Relaxed structures from a DFT study of C on S's site next to C on S's site in WS2 (P63/mmc); 2H polytype, at the measured lattice

They can include metastable forms, forms that only their symmetry keeps from distorting, and reference structures, such as a clean host or a free molecule. Many lattices were held, and may come from another functional. Learned potentials proposed many of the starting structures, and made any amorphous part.

A supercell with the defect (2 C, 78 S and 40 W atoms), relaxed in r2SCAN:
120
Lattice="6.306 -10.9223 0 3.153 0 12.323 -11.0355 -8.1917 0" pbc="T T T"
S -3.158 -18.202 1.514
S -4.734 -15.473 1.516
S -1.582 -15.473 1.516
S -6.312 -12.741 1.517
S -3.159 -12.741 1.517
S -0.005 -12.741 1.514
S 3.154 -12.74 1.512
S -7.887 -10.011 1.516
S -4.736 -10.011 1.518
S -1.582 -10.011 1.515
S 1.574 -10.011 1.513
S 4.726 -10.015 1.514
S -6.312 -7.281 1.518
S -3.159 -7.28 1.516
S -0.003 -7.279 1.515
S 3.148 -7.28 1.516
S -4.734 -4.55 1.515
S -1.58 -4.548 1.514
S 1.572 -4.549 1.516
S -0.009 -1.817 1.513
W -4.733 -17.294 3.082
W -1.582 -17.295 3.083
W -6.311 -14.562 3.082
W -3.158 -14.563 3.083
W -0.004 -14.562 3.081
W -7.888 -11.83 3.084
W -4.735 -11.832 3.084
W -1.58 -11.832 3.081
W 1.574 -11.832 3.078
W 4.727 -11.832 3.086
W -9.465 -9.101 3.079
W -6.313 -9.102 3.085
W -3.158 -9.101 3.082
W -0.004 -9.102 3.079
W 3.15 -9.102 3.082
W -4.735 -6.371 3.083
W -1.581 -6.37 3.08
W 1.573 -6.37 3.084
W -3.157 -3.639 3.079
W -0.003 -3.637 3.083
S -4.734 -15.474 4.648
S -1.581 -15.473 4.648
S -6.312 -12.743 4.649
S -3.158 -12.743 4.649
S -0.003 -12.742 4.646
S 3.148 -12.742 4.647
S -4.735 -10.011 4.65
S -1.581 -10.012 4.647
S 1.572 -10.013 4.646
S 4.727 -10.011 4.65
S -3.157 -7.281 4.647
S -0.005 -7.282 4.646
S 3.15 -7.282 4.648
S -4.733 -4.549 4.647
S -1.581 -4.55 4.646
S 1.571 -4.549 4.65
S -3.158 -18.207 4.651
S -7.892 -10.009 4.652
S -6.312 -7.281 4.65
S -0.001 -1.818 4.652
S -1.559 -17.302 7.675
S -3.145 -14.574 7.685
S 0.018 -14.563 7.676
S 3.175 -14.559 7.682
S -4.73 -11.834 7.684
S -1.573 -11.839 7.676
S 1.58 -11.833 7.675
S 4.745 -11.827 7.672
S -6.301 -9.094 7.675
S -3.14 -9.103 7.676
S 0.004 -9.11 7.673
S 3.151 -9.106 7.674
S 6.312 -9.116 7.673
S -4.706 -6.365 7.676
S -1.562 -6.379 7.672
S 1.581 -6.385 7.674
S 4.731 -6.381 7.675
S 0.02 -3.642 7.671
S 3.151 -3.643 7.672
C 1.588 -0.912 8.349
W -1.551 -15.48 9.241
W 1.597 -15.467 9.242
W -3.151 -12.748 9.24
W 0.007 -12.744 9.242
W 3.163 -12.728 9.24
W -4.72 -10 9.242
W -1.568 -10.018 9.242
W 1.577 -10.017 9.241
W 4.727 -10.01 9.241
W 7.893 -10.008 9.242
W -6.281 -7.274 9.242
W -3.136 -7.284 9.241
W 0.006 -7.292 9.241
W 3.156 -7.289 9.24
W 6.3 -7.295 9.242
W -1.551 -4.562 9.239
W 1.584 -4.566 9.239
W 4.722 -4.564 9.241
W 0.005 -1.824 9.239
W 3.167 -1.826 9.241
C 1.587 -0.912 10.133
S -1.559 -17.303 10.809
S -3.145 -14.574 10.798
S 0.018 -14.562 10.808
S 3.177 -14.558 10.799
S -4.729 -11.834 10.798
S -1.574 -11.839 10.807
S 1.582 -11.833 10.807
S 4.746 -11.827 10.809
S -6.301 -9.095 10.809
S -3.14 -9.103 10.807
S 0.005 -9.109 10.809
S 3.152 -9.105 10.807
S 6.311 -9.116 10.809
S -4.705 -6.365 10.807
S -1.561 -6.378 10.808
S 1.581 -6.384 10.806
S 4.73 -6.381 10.807
S 0.021 -3.642 10.808
S 3.15 -3.644 10.808
